Relaxed structures: Fm-3m TiC(100) on P63/mmc Re(10-10)

4 cells of TiC(100) on 3 of Re(10-10), with [001] along [0001]; the film is strained by +2.8% and −4.6% in the plane and +0.8% along its normal. The learned potential PET-MAD placed the film on the substrate, for up to three pairs of terminations. DFT then relaxed up to 6 Å on each side of the interface, with the rest of the substrate held and the rest of the film rigid, and the same atoms of each slab alone.

The interface (24 C, 30 Re and 24 Ti atoms), relaxed in r2SCAN+rVV10:
78
Lattice="0 4.4478 0 -8.253 0 0 0 0 36" pbc="T T F"
Re -8.252 3.332 6.503
Re -5.501 3.332 6.503
Re -2.75 3.332 6.503
Re -6.879 1.11 7.145
Re -4.128 1.11 7.145
Re -1.377 1.11 7.145
Re -6.878 3.332 8.725
Re -4.127 3.332 8.725
Re -1.376 3.332 8.725
Re -5.502 1.11 9.537
Re -2.751 1.11 9.537
Re 0 1.11 9.537
Re -5.502 3.336 11.145
Re -2.751 3.336 11.145
Re 0 3.336 11.145
Re -6.873 1.108 11.925
Re -4.13 1.115 11.926
Re -1.375 1.111 11.924
Re -6.872 3.328 13.539
Re -4.131 3.342 13.541
Re -1.375 3.334 13.537
Re -8.236 1.089 14.267
Re -5.501 1.113 14.349
Re -2.766 1.132 14.269
Re -8.243 3.269 15.889
Re -5.5 3.334 15.88
Re -2.758 3.398 15.895
Re -1.372 1.107 16.535
Re -6.916 0.981 16.67
Re -4.083 1.24 16.677
C -0.234 2.215 17.952
C -2.494 4.44 17.954
C -6.558 0.009 18.631
C -4.421 2.192 18.641
Ti -2.401 2.279 18.68
Ti -0.325 4.375 18.678
Ti -6.46 2.274 18.789
Ti -4.518 4.374 18.79
C -2.374 2.219 20.8
C -0.35 4.431 20.799
Ti -6.54 0.003 20.875
C -6.531 2.221 20.852
Ti -4.438 2.2 20.874
C -4.447 4.428 20.852
Ti -0.337 2.213 20.957
Ti -2.387 4.436 20.957
Ti -6.511 2.211 23.037
C -4.455 2.209 23.017
C -0.33 2.214 23.005
C -6.522 4.441 23.016
Ti -4.466 4.439 23.037
C -2.394 4.436 23.005
Ti -2.401 2.211 23.051
Ti -0.323 4.438 23.051
C -6.52 2.212 25.201
Ti -4.457 2.213 25.19
C -2.393 2.212 25.201
Ti -0.33 2.213 25.19
Ti -6.52 4.437 25.19
C -4.457 4.436 25.201
Ti -2.393 4.437 25.19
C -0.33 4.436 25.201
Ti -6.52 2.215 27.345
Ti -2.393 2.215 27.345
Ti -4.457 4.439 27.345
Ti -0.33 4.439 27.345
C -4.457 2.211 27.366
C -0.331 2.211 27.366
C -6.521 4.434 27.366
C -2.394 4.434 27.366
Ti -4.456 2.212 29.452
Ti -0.329 2.212 29.452
Ti -6.519 4.436 29.452
Ti -2.393 4.436 29.452
C -6.519 2.213 29.556
C -2.392 2.213 29.556
C -4.455 4.437 29.556
C -0.329 4.437 29.556

The slab of P63/mmc Re(10-10) alone (30 Re atoms), relaxed in r2SCAN+rVV10:
30
Lattice="0 4.4478 0 -8.253 0 0 0 0 24" pbc="T T F"
Re -8.252 3.332 6.971
Re -5.501 3.332 6.971
Re -2.75 3.332 6.971
Re -6.879 1.11 7.614
Re -4.128 1.11 7.614
Re -1.377 1.11 7.614
Re -6.878 3.332 9.194
Re -4.127 3.332 9.194
Re -1.376 3.332 9.194
Re -5.502 1.11 10.006
Re -2.751 1.11 10.006
Re 0 1.11 10.006
Re -5.502 3.336 11.614
Re -2.751 3.336 11.614
Re 0 3.336 11.614
Re -6.877 1.112 12.392
Re -4.127 1.112 12.392
Re -1.375 1.112 12.392
Re -6.878 3.336 14.002
Re -4.127 3.336 14.002
Re -1.376 3.336 14.002
Re -5.502 1.111 14.781
Re -2.751 1.111 14.781
Re 0 1.111 14.781
Re -5.503 3.336 16.38
Re -2.752 3.336 16.38
Re -0.001 3.336 16.38
Re -6.877 1.112 17.027
Re -4.126 1.112 17.027
Re -1.375 1.112 17.027

The strained slab of Fm-3m TiC(100) alone (24 C and 24 Ti atoms), relaxed in r2SCAN+rVV10:
48
Lattice="0 4.4478 0 -8.253 0 0 0 0 24" pbc="T T F"
C -4.449 2.208 6.556
C -0.322 2.208 6.556
C -6.512 4.432 6.557
C -2.386 4.432 6.557
Ti -6.512 2.208 6.654
Ti -2.386 2.208 6.654
Ti -4.449 4.432 6.654
Ti -0.322 4.432 6.654
C -6.512 2.208 8.737
C -2.386 2.208 8.737
C -4.449 4.432 8.737
C -0.323 4.432 8.737
Ti -4.449 2.208 8.769
Ti -0.323 2.208 8.769
Ti -6.512 4.432 8.769
Ti -2.386 4.432 8.769
Ti -6.512 2.208 10.924
C -4.449 2.208 10.908
Ti -2.386 2.208 10.923
C -0.322 2.208 10.908
C -6.512 4.432 10.908
Ti -4.449 4.432 10.923
C -2.386 4.432 10.908
Ti -0.322 4.432 10.923
C -6.512 2.208 13.093
Ti -4.449 2.208 13.082
C -2.385 2.208 13.093
Ti -0.322 2.208 13.082
Ti -6.512 4.432 13.082
C -4.449 4.432 13.093
Ti -2.385 4.432 13.082
C -0.322 4.432 13.093
Ti -6.512 2.21 15.238
Ti -2.385 2.21 15.238
Ti -4.449 4.434 15.238
Ti -0.322 4.434 15.238
C -4.449 2.206 15.259
C -0.323 2.206 15.259
C -6.513 4.43 15.259
C -2.386 4.43 15.259
Ti -4.448 2.207 17.345
Ti -0.321 2.207 17.345
Ti -6.511 4.431 17.345
Ti -2.385 4.431 17.345
C -6.511 2.208 17.449
C -2.384 2.208 17.449
C -4.447 4.432 17.449
C -0.321 4.432 17.449
